Relaxed structures: Pm-3m LuMg(100) on Pm-3m FeCo(110)

5 cells of LuMg(100) on 6 of FeCo(110), with [02-1] along [1-10]; the film is strained by +2.3% and −3.6% in the plane and +1.0% along its normal. The learned potential PET-MAD placed the film on the substrate, for up to three pairs of terminations. DFT then relaxed up to 6 Å on each side of the interface, with the rest of the substrate held and the rest of the film rigid, and the same atoms of each slab alone.

The strained slab of Pm-3m LuMg(100) alone (20 Lu and 20 Mg atoms), relaxed in r2SCAN+rVV10:
40
Lattice="0 7.9986 0 -8.4838 0 0 0 0 26.88" pbc="T T F"
Lu -6.874 0.869 7.006
Lu -3.48 2.469 7.006
Lu -0.087 4.069 7.006
Lu -5.177 5.668 7.006
Lu -1.783 7.268 7.006
Mg -4.329 0.069 8.774
Mg -0.935 1.669 8.774
Mg -6.026 3.268 8.774
Mg -2.632 4.868 8.774
Mg -7.723 6.468 8.774
Lu -6.874 0.869 10.596
Lu -3.481 2.468 10.596
Lu -0.087 4.068 10.596
Lu -5.177 5.668 10.596
Lu -1.784 7.267 10.596
Mg -4.33 0.069 12.459
Mg -0.936 1.668 12.459
Mg -6.026 3.268 12.459
Mg -2.633 4.868 12.459
Mg -7.723 6.468 12.459
Lu -6.875 0.868 14.332
Lu -3.481 2.468 14.332
Lu -0.088 4.068 14.332
Lu -5.178 5.668 14.332
Lu -1.784 7.267 14.332
Mg -4.326 0.067 16.162
Mg -0.932 1.667 16.162
Mg -6.022 3.267 16.162
Mg -2.629 4.867 16.162
Mg -7.719 6.466 16.162
Lu -6.871 0.869 18.029
Lu -3.477 2.469 18.029
Lu -0.084 4.068 18.029
Lu -5.174 5.668 18.029
Lu -1.78 7.268 18.029
Mg -4.325 0.069 19.95
Mg -0.931 1.669 19.95
Mg -6.022 3.268 19.95
Mg -2.628 4.868 19.95
Mg -7.718 6.468 19.95

The strained slab of Pm-3m LuMg(100) alone (20 Lu and 20 Mg atoms), relaxed in r2SCAN+rVV10:
40
Lattice="0 7.9986 0 -8.4838 0 0 0 0 26.88" pbc="T T F"
Mg -4.726 0.222 6.864
Mg -1.327 1.826 6.864
Mg -6.419 3.427 6.865
Mg -3.027 5.024 6.864
Mg -8.11 6.624 6.866
Lu -7.265 1.026 8.853
Lu -3.874 2.624 8.852
Lu -0.482 4.224 8.853
Lu -5.568 5.824 8.854
Lu -2.177 7.424 8.852
Mg -4.721 0.225 10.719
Mg -1.329 1.825 10.718
Mg -6.42 3.425 10.719
Mg -3.025 5.024 10.718
Mg -8.117 6.624 10.718
Lu -7.268 1.025 12.545
Lu -3.875 2.625 12.545
Lu -0.481 4.225 12.545
Lu -5.571 5.824 12.545
Lu -2.178 7.424 12.545
Mg -4.723 0.225 14.418
Mg -1.33 1.825 14.418
Mg -6.42 3.425 14.418
Mg -3.026 5.024 14.418
Mg -8.117 6.624 14.418
Lu -7.269 1.026 16.261
Lu -3.875 2.625 16.261
Lu -0.481 4.225 16.261
Lu -5.572 5.825 16.261
Lu -2.178 7.425 16.261
Mg -4.719 0.229 18.103
Mg -1.325 1.829 18.103
Mg -6.415 3.429 18.103
Mg -3.022 5.029 18.103
Mg -8.112 6.628 18.103
Lu -7.263 1.028 19.948
Lu -3.869 2.628 19.948
Lu -0.476 4.227 19.948
Lu -5.566 5.827 19.948
Lu -2.172 7.427 19.948
